Relaxed point defects in SrSc2S4 (Pnma)

Each is one defect in a periodic cell, named by the atoms that it adds and removes. Nearby atoms may have rearranged, and its site needn't be the most stable one. Unless it was free, the lattice is the bulk crystal's, which may come from another functional.

Sr in place of one S atom (S47Sc24Sr13, charge +4), relaxed in r2SCAN+rVV10:
84
Lattice="0 -11.3393 0 -11.638 0 0 0 0 -13.6622" pbc="T T T"
S -4.343 -10.395 -13.358
S -4.342 -6.605 -13.351
S -4.342 -2.846 -13.351
S -0.99 -10.394 -12.624
S -0.997 -6.641 -12.503
S -0.995 -2.808 -12.502
Sc -6.701 -10.394 -12.39
Sc -6.696 -6.594 -12.366
Sc -6.695 -2.856 -12.367
Sc -10.908 -8.519 -12.206
Sc -10.908 -0.927 -12.207
Sc -10.925 -4.724 -12.136
S -9.209 -10.394 -11.551
S -9.226 -6.58 -11.587
S -9.226 -2.87 -11.589
Sr -3.052 -8.5 -11.455
Sr -3.05 -0.951 -11.453
Sr -3.037 -4.726 -11.387
S -6.066 -8.502 -10.763
S -6.063 -0.947 -10.764
S -6.091 -4.723 -10.729
S -0.112 -8.621 -9.651
S -0.218 -4.722 -9.706
S -0.113 -0.826 -9.65
Sr -8.671 -8.342 -9.438
Sr -8.669 -1.109 -9.442
S -3.594 -10.394 -9.107
Sr -8.832 -4.725 -9.118
S -3.387 -6.65 -8.997
S -3.387 -2.801 -8.995
Sc -5.148 -8.418 -8.363
Sc -5.07 -4.725 -8.354
Sc -5.148 -1.032 -8.364
Sc -1.297 -10.393 -8.316
Sc -0.885 -6.63 -8.174
Sc -0.884 -2.815 -8.172
S -6.825 -6.587 -7.886
S -6.825 -2.863 -7.885
S -7.063 -10.395 -7.848
S -10.148 -6.759 -7.107
S -10.148 -2.683 -7.101
Sr -9.638 -10.406 -6.653
S -1.389 -4.723 -6.494
S -1.268 -8.606 -6.448
S -1.264 -0.839 -6.446
S -4.803 -8.513 -5.859
S -4.803 -0.938 -5.859
S -4.821 -4.726 -5.83
Sc -10.637 -4.724 -5.569
Sc -6.535 -6.591 -5.353
Sc -6.535 -2.86 -5.352
Sc -6.4 -10.395 -5.276
Sc -10.864 -8.11 -5.053
Sc -10.866 -1.339 -5.039
S -8.289 -8.546 -4.716
S -8.287 -0.906 -4.709
Sr -2.833 -6.6 -4.563
S -8.199 -4.725 -4.639
Sr -2.835 -2.849 -4.565
Sr -2.787 -10.394 -4.546
S -11.222 -10.392 -3.994
S -11.426 -6.313 -3.723
S -11.43 -3.143 -3.721
S -5.508 -10.395 -2.963
S -5.537 -6.634 -2.993
S -5.536 -2.818 -2.992
Sr -8.591 -10.394 -2.225
S -2.354 -8.506 -2.237
Sr -8.602 -6.591 -2.202
S -2.425 -4.726 -2.17
Sr -8.601 -2.858 -2.201
S -2.354 -0.945 -2.24
Sc -0.718 -10.396 -1.481
Sc -4.861 -8.488 -1.372
Sc -0.811 -6.597 -1.35
Sc -4.895 -4.726 -1.391
Sc -4.861 -0.963 -1.372
Sc -0.812 -2.856 -1.349
S -10.666 -8.489 -1.066
S -10.666 -0.962 -1.068
S -10.685 -4.725 -0.956
S -7.227 -8.498 -0.386
S -7.24 -4.725 -0.377
S -7.226 -0.951 -0.387

Sr in place of one S atom (S47Sc24Sr13, charge +3, atomic moments summing to 0.4 μB), relaxed in r2SCAN+rVV10:
84
Lattice="0 -11.3393 0 -11.638 0 0 0 0 -13.6622" pbc="T T T"
S -3.976 -10.396 -13.397
S -4.414 -6.635 -13.289
S -4.414 -2.818 -13.289
Sr -9.205 -10.396 -12.891
S -1.19 -6.462 -12.684
S -1.191 -2.992 -12.687
S -0.773 -10.397 -12.519
Sc -6.105 -10.397 -12.367
Sc -6.757 -6.611 -12.305
Sc -6.758 -2.844 -12.305
Sc -11.272 -8.138 -12.065
Sc -10.947 -4.724 -12.146
Sc -11.276 -1.314 -12.068
S -9.295 -6.676 -11.483
S -9.296 -2.773 -11.482
Sr -3.04 -8.474 -11.295
Sr -3.178 -4.727 -11.313
Sr -3.04 -0.98 -11.293
S -6.162 -8.539 -10.714
S -6.194 -4.727 -10.699
S -6.161 -0.916 -10.713
S -0.328 -4.726 -9.777
S -0.337 -8.504 -9.72
S -0.337 -0.948 -9.721
Sr -8.878 -4.727 -9.071
S -3.458 -10.397 -9.011
Sr -8.878 -8.471 -8.991
S -3.46 -6.618 -8.983
S -3.46 -2.836 -8.982
Sr -8.878 -0.982 -8.989
Sc -5.12 -8.504 -8.285
Sc -5.132 -4.727 -8.289
Sc -5.121 -0.952 -8.284
Sc -0.99 -10.396 -8.102
Sc -0.957 -6.587 -8.129
Sc -0.957 -2.865 -8.128
S -6.838 -10.396 -7.873
S -6.837 -6.615 -7.864
S -6.839 -2.839 -7.863
S -10.236 -10.396 -7.178
S -10.221 -6.604 -7.164
S -10.222 -2.849 -7.164
S -1.447 -8.498 -6.437
S -1.436 -4.726 -6.427
S -1.447 -0.954 -6.435
S -4.811 -8.498 -5.791
S -4.823 -4.727 -5.788
S -4.811 -0.957 -5.791
Sc -10.712 -8.508 -5.466
Sc -10.682 -4.727 -5.456
Sc -10.711 -0.945 -5.467
Sc -6.487 -10.397 -5.38
Sc -6.538 -6.604 -5.348
Sc -6.537 -2.849 -5.348
S -8.191 -8.495 -4.697
S -8.19 -0.958 -4.695
Sr -2.781 -10.396 -4.558
Sr -2.803 -6.609 -4.57
S -8.196 -4.726 -4.612
Sr -2.802 -2.843 -4.569
S -11.301 -6.627 -3.854
S -11.3 -2.826 -3.854
S -11.303 -10.396 -3.826
S -5.469 -10.397 -2.954
S -5.518 -6.617 -2.934
S -5.519 -2.838 -2.933
Sr -8.551 -10.394 -2.539
Sr -8.584 -6.628 -2.265
Sr -8.584 -2.822 -2.265
S -2.326 -8.492 -2.204
S -2.391 -4.728 -2.188
S -2.326 -0.962 -2.203
Sc -0.699 -6.57 -1.555
Sc -0.699 -2.888 -1.557
Sc -0.714 -10.399 -1.459
Sc -4.792 -8.468 -1.424
Sc -4.792 -0.986 -1.422
Sc -4.896 -4.727 -1.324
S -10.62 -4.728 -0.999
S -10.603 -8.494 -0.911
S -10.602 -0.962 -0.911
S -7.172 -8.634 -0.321
S -7.277 -4.727 -0.34
S -7.173 -0.82 -0.32

Sr in place of one Sc atom (S48Sc23Sr13, charge -1), relaxed in r2SCAN+rVV10:
84
Lattice="0 -11.3393 0 -11.638 0 0 0 0 -13.6622" pbc="T T T"
S -4.362 -10.396 -13.272
S -4.366 -6.611 -13.306
S -4.366 -2.841 -13.306
S -0.995 -10.394 -12.638
S -1.001 -6.619 -12.622
S -1.002 -2.83 -12.622
Sc -6.732 -10.394 -12.308
Sc -6.737 -6.61 -12.323
Sc -6.737 -2.841 -12.324
Sc -10.923 -8.504 -12.171
Sc -10.931 -4.721 -12.151
Sc -10.923 -0.94 -12.172
S -9.248 -10.395 -11.482
S -9.254 -6.611 -11.481
S -9.254 -2.838 -11.48
Sr -3.014 -8.507 -11.396
Sr -3.029 -4.727 -11.403
Sr -3.014 -0.947 -11.396
S -6.079 -8.461 -10.767
S -6.08 -0.988 -10.768
S -6.127 -4.725 -10.712
S -0.274 -8.514 -9.772
S -0.298 -4.726 -9.775
S -0.274 -0.938 -9.772
Sr -8.833 -8.493 -9.12
S -3.424 -6.601 -9.052
Sr -8.843 -4.725 -9.095
S -3.422 -2.85 -9.051
Sr -8.832 -0.959 -9.12
S -3.385 -10.396 -9.023
Sc -5.086 -0.961 -8.351
Sc -5.086 -8.491 -8.349
Sc -5.112 -4.725 -8.325
S -6.764 -10.394 -8.22
Sc -0.895 -10.396 -8.157
Sc -0.933 -6.622 -8.178
Sc -0.932 -2.829 -8.178
S -6.834 -6.61 -7.861
S -6.835 -2.839 -7.86
S -10.206 -6.607 -7.192
S -10.205 -2.843 -7.192
S -10.114 -10.395 -7.136
S -1.42 -8.511 -6.472
S -1.44 -4.725 -6.486
S -1.42 -0.94 -6.472
S -4.761 -8.393 -5.864
S -4.763 -1.058 -5.866
S -4.827 -4.727 -5.802
Sr -6.785 -10.393 -5.471
Sc -10.701 -4.725 -5.474
Sc -10.702 -8.473 -5.445
Sc -10.701 -0.977 -5.444
Sc -6.535 -6.601 -5.314
Sc -6.534 -2.851 -5.315
Sr -2.872 -10.396 -4.593
Sr -2.799 -6.605 -4.569
S -8.208 -4.726 -4.619
Sr -2.8 -2.845 -4.57
S -8.34 -8.292 -4.488
S -8.339 -1.159 -4.488
S -11.352 -10.395 -3.883
S -11.399 -6.581 -3.874
S -11.399 -2.869 -3.874
S -5.478 -10.397 -2.887
S -5.505 -6.619 -2.933
S -5.504 -2.837 -2.934
Sr -8.609 -10.394 -2.255
S -2.379 -8.508 -2.195
Sr -8.632 -6.575 -2.202
S -2.387 -4.726 -2.173
Sr -8.633 -2.875 -2.201
S -2.378 -0.947 -2.195
Sc -0.718 -10.399 -1.51
Sc -0.727 -6.624 -1.489
Sc -0.726 -2.836 -1.488
Sc -4.876 -4.727 -1.353
Sc -4.878 -8.525 -1.347
Sc -4.879 -0.928 -1.348
S -10.64 -8.506 -1.027
S -10.657 -4.727 -1.005
S -10.64 -0.948 -1.027
S -7.254 -8.506 -0.355
S -7.243 -4.726 -0.353
S -7.254 -0.945 -0.354

Sc in place of one S atom (S47Sc25Sr12, charge +1, atomic moments summing to 1.5 μB), loosely relaxed in r2SCAN+rVV10:
84
Lattice="0 -11.3393 0 -11.638 0 0 0 0 -13.6622" pbc="T T T"
S -4.368 -10.394 -13.276
S -4.372 -6.614 -13.284
S -4.373 -2.837 -13.284
S -1.005 -10.395 -12.7
S -1.016 -6.626 -12.62
S -1.015 -2.82 -12.618
Sc -6.75 -10.395 -12.322
Sc -6.753 -6.613 -12.317
Sc -6.753 -2.832 -12.317
Sc -10.937 -8.507 -12.213
Sc -10.943 -4.724 -12.179
Sc -10.933 -0.937 -12.207
S -9.267 -10.39 -11.522
S -9.266 -6.606 -11.521
S -9.265 -2.849 -11.526
Sr -3.03 -8.516 -11.376
Sr -3.04 -4.727 -11.392
Sr -3.033 -0.935 -11.375
S -6.149 -8.516 -10.702
S -6.138 -4.722 -10.714
S -6.149 -0.932 -10.698
S -0.289 -8.529 -9.786
S -0.325 -4.725 -9.8
S -0.292 -0.922 -9.786
Sr -8.888 -8.445 -9.223
Sr -8.893 -1.011 -9.231
Sr -8.849 -4.723 -9.142
S -3.483 -10.394 -8.979
S -3.465 -6.622 -9.025
S -3.462 -2.831 -9.026
Sc -5.149 -8.47 -8.33
Sc -5.133 -4.726 -8.331
Sc -5.141 -0.984 -8.33
Sc -0.936 -10.396 -8.194
Sc -0.959 -6.601 -8.215
Sc -0.958 -2.851 -8.212
S -6.854 -6.613 -7.86
S -6.852 -2.835 -7.859
S -7.035 -10.398 -7.767
S -10.206 -6.599 -7.245
S -10.205 -2.85 -7.242
S -1.451 -8.502 -6.51
S -1.44 -4.726 -6.499
S -1.453 -0.949 -6.509
Sc -9.04 -10.395 -6.114
S -4.75 -8.466 -5.832
S -4.8 -4.725 -5.817
S -4.754 -0.982 -5.83
Sc -10.677 -4.724 -5.538
Sc -10.868 -8.231 -5.431
Sc -10.873 -1.218 -5.424
Sc -6.504 -6.597 -5.341
Sc -6.508 -2.856 -5.34
Sc -6.294 -10.39 -5.237
S -8.189 -0.966 -4.652
Sr -2.76 -10.393 -4.59
S -8.187 -8.483 -4.65
Sr -2.787 -6.595 -4.555
S -8.189 -4.727 -4.65
Sr -2.789 -2.856 -4.555
S -11.119 -10.394 -4.096
S -11.354 -6.469 -3.819
S -11.362 -2.987 -3.821
S -5.444 -10.395 -2.883
S -5.5 -6.622 -2.949
S -5.5 -2.829 -2.948
Sr -8.599 -6.597 -2.259
Sr -8.595 -2.848 -2.26
Sr -8.548 -10.394 -2.235
S -2.335 -8.523 -2.232
S -2.397 -4.726 -2.161
S -2.339 -0.927 -2.231
Sc -0.649 -10.395 -1.545
Sc -0.726 -6.605 -1.462
Sc -0.727 -2.843 -1.463
Sc -4.839 -8.49 -1.322
Sc -4.885 -4.725 -1.346
Sc -4.84 -0.959 -1.322
S -10.616 -8.502 -1.076
S -10.616 -0.95 -1.073
S -10.634 -4.722 -1.007
S -7.23 -8.498 -0.366
S -7.251 -4.723 -0.357
S -7.231 -0.951 -0.366

Sc in place of one S atom (S47Sc25Sr12, charge +3, atomic moments summing to 1.1 μB), relaxed in r2SCAN+rVV10:
84
Lattice="0 -11.3393 0 -11.638 0 0 0 0 -13.6622" pbc="T T T"
S -4.38 -10.395 -13.296
S -4.383 -6.609 -13.3
S -4.385 -2.842 -13.299
S -1.02 -10.395 -12.667
S -1.022 -6.632 -12.601
S -1.021 -2.817 -12.602
Sc -6.761 -10.394 -12.342
Sc -6.761 -6.609 -12.328
Sc -6.763 -2.84 -12.328
Sc -10.938 -8.509 -12.22
Sc -10.948 -4.723 -12.185
Sc -10.937 -0.939 -12.219
S -9.273 -10.395 -11.524
S -9.274 -6.606 -11.539
S -9.274 -2.845 -11.537
Sr -3.05 -8.509 -11.406
Sr -3.049 -4.727 -11.404
Sr -3.049 -0.944 -11.407
S -6.164 -8.521 -10.705
S -6.146 -4.724 -10.722
S -6.165 -0.927 -10.704
S -0.284 -8.556 -9.765
S -0.321 -4.726 -9.796
S -0.285 -0.897 -9.766
Sr -8.87 -8.424 -9.273
Sr -8.874 -1.027 -9.267
Sr -8.858 -4.728 -9.161
S -3.554 -10.397 -9.019
S -3.471 -6.628 -9.03
S -3.47 -2.825 -9.03
Sc -5.171 -8.428 -8.363
Sc -5.138 -4.727 -8.357
Sc -5.17 -1.027 -8.369
Sc -1.131 -10.397 -8.266
Sc -0.969 -6.598 -8.227
Sc -0.967 -2.855 -8.226
S -6.865 -6.606 -7.86
S -6.865 -2.847 -7.86
S -7.141 -10.394 -7.701
S -10.209 -6.626 -7.239
S -10.208 -2.836 -7.24
S -1.466 -8.516 -6.522
S -1.446 -4.727 -6.508
S -1.459 -0.937 -6.521
Sc -9.08 -10.384 -6.031
S -4.771 -8.488 -5.85
S -4.762 -0.973 -5.855
S -4.799 -4.728 -5.834
Sc -10.692 -4.727 -5.554
Sc -10.925 -8.176 -5.41
Sc -10.91 -1.274 -5.412
Sc -6.504 -6.565 -5.346
Sc -6.503 -2.891 -5.347
Sc -6.203 -10.41 -5.211
S -8.197 -8.502 -4.672
S -8.205 -4.727 -4.657
S -8.196 -0.948 -4.682
Sr -2.704 -10.396 -4.573
Sr -2.8 -2.86 -4.551
Sr -2.807 -6.593 -4.548
S -11.106 -10.395 -4.188
S -11.375 -6.449 -3.814
S -11.372 -3.003 -3.817
S -5.522 -6.632 -2.966
S -5.522 -2.82 -2.966
S -5.456 -10.396 -2.901
Sr -8.579 -10.394 -2.21
S -2.35 -8.523 -2.238
Sr -8.616 -6.594 -2.235
S -2.414 -4.725 -2.168
Sr -8.613 -2.853 -2.237
S -2.35 -0.929 -2.239
Sc -0.704 -10.397 -1.478
Sc -0.763 -6.603 -1.437
Sc -4.903 -4.726 -1.361
Sc -0.76 -2.848 -1.439
Sc -4.85 -8.475 -1.319
Sc -4.85 -0.976 -1.32
S -10.651 -8.512 -1.089
S -10.648 -0.94 -1.088
S -10.662 -4.725 -1.012
S -7.241 -8.499 -0.375
S -7.263 -4.724 -0.363
S -7.241 -0.951 -0.375

Sc in place of one S atom (S47Sc25Sr12, charge +5), loosely relaxed in r2SCAN+rVV10:
84
Lattice="0 -11.3393 0 -11.638 0 0 0 0 -13.6622" pbc="T T T"
S -4.352 -10.395 -13.327
S -4.359 -6.606 -13.321
S -4.359 -2.842 -13.32
S -1.01 -10.395 -12.582
S -0.999 -6.636 -12.559
S -1 -2.812 -12.558
Sc -6.725 -10.394 -12.357
Sc -6.727 -6.6 -12.337
Sc -6.727 -2.849 -12.338
Sc -10.913 -8.506 -12.217
Sc -10.923 -4.723 -12.176
Sc -10.913 -0.942 -12.216
S -9.24 -10.395 -11.551
S -9.248 -6.603 -11.564
S -9.247 -2.847 -11.564
Sr -3.047 -8.501 -11.433
Sr -3.028 -4.726 -11.419
Sr -3.047 -0.951 -11.431
S -6.125 -8.52 -10.711
S -6.11 -4.723 -10.729
S -6.126 -0.927 -10.71
S -0.254 -4.725 -9.766
S -0.215 -8.586 -9.715
S -0.219 -0.864 -9.715
Sr -8.792 -8.405 -9.337
Sr -8.793 -1.045 -9.335
Sr -8.827 -4.725 -9.172
S -3.598 -10.394 -9.05
S -3.424 -6.619 -9.034
S -3.422 -2.832 -9.033
Sc -5.122 -8.365 -8.386
Sc -5.111 -4.724 -8.375
Sc -5.123 -1.086 -8.387
Sc -1.242 -10.394 -8.306
Sc -0.933 -6.601 -8.226
Sc -0.931 -2.849 -8.226
S -6.841 -6.597 -7.863
S -6.841 -2.853 -7.862
S -7.288 -10.396 -7.645
S -10.161 -6.69 -7.186
S -10.16 -2.76 -7.187
S -1.407 -8.528 -6.503
S -1.395 -4.726 -6.509
S -1.405 -0.921 -6.503
Sc -9.051 -10.392 -5.9
S -4.752 -8.487 -5.875
S -4.746 -0.965 -5.877
S -4.786 -4.726 -5.846
Sc -10.645 -4.724 -5.574
Sc -10.939 -8.075 -5.305
Sc -6.474 -6.551 -5.347
Sc -6.474 -2.901 -5.347
Sc -10.939 -1.375 -5.307
Sc -6.139 -10.4 -5.232
S -8.211 -8.518 -4.661
S -8.207 -0.928 -4.665
Sr -2.709 -10.396 -4.559
S -8.174 -4.724 -4.647
Sr -2.817 -6.579 -4.545
Sr -2.816 -2.871 -4.547
S -11.052 -10.395 -4.34
S -11.397 -6.377 -3.784
S -11.399 -3.073 -3.785
S -5.53 -6.635 -2.976
S -5.53 -2.816 -2.976
S -5.468 -10.395 -2.915
S -2.34 -8.517 -2.259
S -2.34 -0.932 -2.26
Sr -8.611 -6.589 -2.183
S -2.416 -4.725 -2.166
Sr -8.61 -2.856 -2.185
Sr -8.572 -10.395 -2.124
Sc -0.794 -10.395 -1.359
Sc -0.797 -6.6 -1.388
Sc -4.895 -4.725 -1.371
Sc -0.797 -2.851 -1.387
Sc -4.842 -8.471 -1.333
Sc -4.841 -0.979 -1.334
S -10.688 -8.533 -1.108
S -10.688 -0.916 -1.107
S -10.68 -4.724 -1.005
S -7.22 -8.493 -0.369
S -7.244 -4.724 -0.362
S -7.219 -0.956 -0.37

Sc in place of one S atom (S47Sc25Sr12, charge +2, atomic moments summing to 0.8 μB), loosely relaxed in r2SCAN+rVV10:
84
Lattice="0 -11.3393 0 -11.638 0 0 0 0 -13.6622" pbc="T T T"
S -4.379 -10.397 -13.288
S -4.384 -6.61 -13.293
S -4.387 -2.843 -13.291
S -1.021 -10.396 -12.693
S -1.029 -6.627 -12.618
S -1.027 -2.821 -12.62
Sc -6.764 -10.394 -12.339
Sc -6.767 -6.614 -12.327
Sc -6.772 -2.836 -12.325
Sc -10.953 -8.512 -12.22
Sc -10.956 -4.722 -12.187
Sc -10.946 -0.938 -12.216
S -9.276 -10.394 -11.534
S -9.279 -6.607 -11.536
S -9.277 -2.845 -11.526
Sr -3.044 -8.517 -11.389
Sr -3.052 -4.728 -11.4
Sr -3.041 -0.939 -11.393
S -6.169 -8.52 -10.707
S -6.161 -4.725 -10.722
S -6.173 -0.926 -10.703
S -0.306 -8.532 -9.791
S -0.335 -4.726 -9.805
S -0.304 -0.922 -9.788
Sr -8.901 -8.445 -9.261
Sr -8.91 -1.003 -9.236
Sr -8.869 -4.729 -9.145
S -3.504 -10.399 -8.995
S -3.48 -6.627 -9.035
S -3.477 -2.83 -9.034
Sc -5.161 -8.469 -8.352
Sc -5.153 -4.729 -8.354
Sc -5.155 -0.994 -8.37
Sc -0.968 -10.397 -8.211
Sc -0.979 -6.598 -8.228
Sc -0.974 -2.853 -8.22
S -6.868 -6.619 -7.863
S -6.865 -2.836 -7.863
S -7.07 -10.388 -7.717
S -10.225 -6.634 -7.237
S -10.219 -2.844 -7.245
S -1.513 -8.498 -6.52
S -1.458 -4.729 -6.498
S -1.472 -0.95 -6.513
Sc -9.071 -10.335 -6.116
S -4.783 -8.492 -5.831
S -4.807 -4.729 -5.83
S -4.752 -0.987 -5.846
Sc -10.699 -4.727 -5.552
Sc -10.967 -8.223 -5.425
Sc -6.509 -6.582 -5.35
Sc -6.508 -2.884 -5.352
Sc -10.898 -1.22 -5.437
Sc -6.215 -10.443 -5.202
S -8.198 -8.512 -4.661
S -8.203 -4.727 -4.656
S -8.196 -0.919 -4.701
Sr -2.709 -10.398 -4.574
Sr -2.815 -6.59 -4.538
Sr -2.792 -2.864 -4.543
S -11.153 -10.395 -4.104
S -11.374 -6.457 -3.82
S -11.362 -2.982 -3.83
S -5.519 -6.631 -2.957
S -5.518 -2.824 -2.961
S -5.447 -10.397 -2.894
Sr -8.608 -2.847 -2.259
Sr -8.578 -10.394 -2.229
S -2.351 -8.521 -2.229
Sr -8.612 -6.596 -2.249
S -2.408 -4.724 -2.162
S -2.352 -0.931 -2.229
Sc -0.672 -10.398 -1.528
Sc -0.742 -6.602 -1.452
Sc -0.738 -2.845 -1.458
Sc -4.898 -4.726 -1.356
Sc -4.844 -8.478 -1.314
Sc -4.845 -0.976 -1.313
S -10.634 -8.502 -1.082
S -10.63 -0.95 -1.08
S -10.647 -4.722 -1.015
S -7.241 -8.5 -0.38
S -7.263 -4.722 -0.367
S -7.241 -0.951 -0.38

Sc in place of one S atom (S47Sc25Sr12, charge +4, atomic moments summing to 0.4 μB), loosely relaxed in r2SCAN+rVV10:
84
Lattice="0 -11.3393 0 -11.638 0 0 0 0 -13.6622" pbc="T T T"
S -4.375 -10.396 -13.309
S -4.381 -6.609 -13.307
S -4.38 -2.842 -13.308
S -1.022 -10.394 -12.636
S -1.018 -6.629 -12.595
S -1.019 -2.819 -12.589
Sc -6.752 -10.393 -12.349
Sc -6.756 -6.61 -12.326
Sc -6.755 -2.843 -12.33
Sc -10.934 -8.506 -12.224
Sc -10.937 -4.724 -12.19
Sc -10.936 -0.941 -12.225
S -9.266 -10.397 -11.543
S -9.271 -6.61 -11.543
S -9.269 -2.839 -11.546
Sr -3.053 -8.511 -11.414
Sr -3.043 -4.727 -11.416
Sr -3.051 -0.942 -11.413
S -6.16 -8.526 -10.703
S -6.134 -4.724 -10.729
S -6.157 -0.924 -10.706
S -0.277 -8.552 -9.764
S -0.297 -4.72 -9.79
S -0.267 -0.891 -9.757
Sr -8.861 -8.442 -9.281
Sr -8.851 -1.012 -9.289
Sr -8.848 -4.725 -9.169
S -3.551 -10.396 -9.014
S -3.465 -6.62 -9.041
S -3.46 -2.83 -9.037
Sc -5.15 -8.406 -8.373
Sc -5.138 -4.725 -8.37
Sc -5.15 -1.046 -8.375
Sc -1.135 -10.39 -8.274
Sc -0.971 -6.593 -8.239
Sc -0.965 -2.849 -8.23
S -6.863 -6.606 -7.864
S -6.862 -2.845 -7.864
S -7.166 -10.399 -7.674
S -10.205 -6.652 -7.222
S -10.198 -2.787 -7.211
S -1.473 -8.508 -6.515
S -1.434 -4.724 -6.512
S -1.452 -0.936 -6.505
Sc -9.035 -10.388 -6.009
S -4.765 -8.482 -5.857
S -4.757 -0.976 -5.86
S -4.803 -4.727 -5.842
Sc -10.683 -4.732 -5.571
Sc -10.96 -8.161 -5.397
Sc -6.493 -6.557 -5.353
Sc -6.497 -2.897 -5.352
Sc -10.95 -1.31 -5.361
Sc -6.158 -10.404 -5.214
S -8.213 -8.513 -4.698
S -8.196 -4.728 -4.656
S -8.216 -0.943 -4.696
Sr -2.71 -10.396 -4.567
Sr -2.824 -6.584 -4.544
Sr -2.824 -2.867 -4.545
S -11.059 -10.398 -4.231
S -11.393 -6.445 -3.829
S -11.403 -3.03 -3.819
S -5.538 -6.635 -2.969
S -5.539 -2.819 -2.969
S -5.475 -10.396 -2.9
Sr -8.581 -10.395 -2.169
S -2.351 -8.525 -2.247
Sr -8.616 -6.593 -2.216
S -2.426 -4.727 -2.168
Sr -8.614 -2.859 -2.213
S -2.35 -0.927 -2.247
Sc -0.738 -10.396 -1.423
Sc -0.787 -6.605 -1.426
Sc -4.909 -4.727 -1.364
Sc -0.789 -2.849 -1.418
Sc -4.854 -8.473 -1.32
Sc -4.854 -0.979 -1.322
S -10.669 -8.516 -1.102
S -10.669 -0.938 -1.103
S -10.679 -4.726 -1.025
S -7.24 -8.495 -0.373
S -7.263 -4.728 -0.36
S -7.238 -0.956 -0.372

Sc in place of one Sr atom (S48Sc25Sr11, charge +1), relaxed in r2SCAN+rVV10:
84
Lattice="0 -11.3393 0 -11.638 0 0 0 0 -13.6622" pbc="T T T"
S -4.398 -10.395 -13.281
S -4.392 -6.611 -13.297
S -4.391 -2.838 -13.297
S -1.001 -10.393 -12.654
S -1 -6.606 -12.618
S -1 -2.84 -12.619
Sc -6.78 -10.393 -12.345
Sc -6.756 -6.597 -12.32
Sc -6.756 -2.851 -12.32
Sc -10.919 -8.505 -12.216
Sc -10.921 -4.719 -12.189
Sc -10.921 -0.937 -12.216
S -9.267 -10.394 -11.462
S -9.258 -6.61 -11.468
S -9.257 -2.835 -11.467
Sr -3.013 -8.495 -11.436
Sr -3.039 -4.725 -11.405
Sr -3.013 -0.957 -11.435
S -6.11 -8.517 -10.726
S -6.136 -4.723 -10.688
S -6.109 -0.929 -10.726
S -0.31 -8.468 -9.801
S -0.327 -4.723 -9.774
S -0.312 -0.98 -9.8
Sr -8.851 -8.49 -9.123
Sr -8.876 -4.724 -9.098
Sr -8.85 -0.959 -9.122
S -3.458 -6.628 -9.018
S -3.458 -2.821 -9.017
S -3.419 -10.395 -8.764
Sc -5.219 -8.434 -8.383
Sc -5.219 -1.015 -8.383
Sc -0.693 -10.393 -8.29
Sc -5.109 -4.723 -8.315
Sc -0.956 -6.583 -8.187
Sc -0.956 -2.865 -8.186
S -6.837 -10.393 -7.855
S -6.852 -6.596 -7.818
S -6.852 -2.851 -7.818
S -10.115 -10.394 -7.187
S -10.236 -6.627 -7.19
S -10.237 -2.822 -7.19
S -1.404 -8.58 -6.477
S -1.469 -4.725 -6.458
S -1.405 -0.867 -6.474
Sc -3.141 -10.394 -6.245
S -4.79 -8.552 -5.821
S -4.792 -4.725 -5.789
S -4.791 -0.897 -5.821
Sc -10.736 -4.725 -5.484
Sc -10.647 -8.516 -5.433
Sc -10.647 -0.933 -5.433
Sc -6.582 -10.394 -5.282
Sc -6.53 -6.56 -5.292
Sc -6.53 -2.889 -5.293
S -8.173 -8.475 -4.635
S -8.208 -4.725 -4.64
S -8.174 -0.976 -4.636
Sr -2.769 -6.707 -4.505
Sr -2.769 -2.743 -4.506
S -11.243 -10.394 -3.88
S -11.337 -6.626 -3.891
S -11.336 -2.824 -3.892
S -5.507 -6.628 -2.954
S -5.507 -2.825 -2.954
S -5.592 -10.395 -2.931
Sr -8.62 -10.393 -2.235
Sr -8.626 -6.614 -2.239
S -2.375 -4.726 -2.204
Sr -8.625 -2.833 -2.239
S -2.386 -8.486 -2.129
S -2.386 -0.967 -2.13
Sc -0.782 -10.397 -1.582
Sc -0.728 -6.635 -1.476
Sc -0.727 -2.82 -1.477
Sc -4.869 -8.531 -1.365
Sc -4.854 -4.724 -1.352
Sc -4.871 -0.919 -1.367
S -10.641 -8.508 -1.045
S -10.636 -4.727 -1.03
S -10.642 -0.944 -1.045
S -7.242 -4.724 -0.368
S -7.257 -8.49 -0.347
S -7.258 -0.959 -0.346
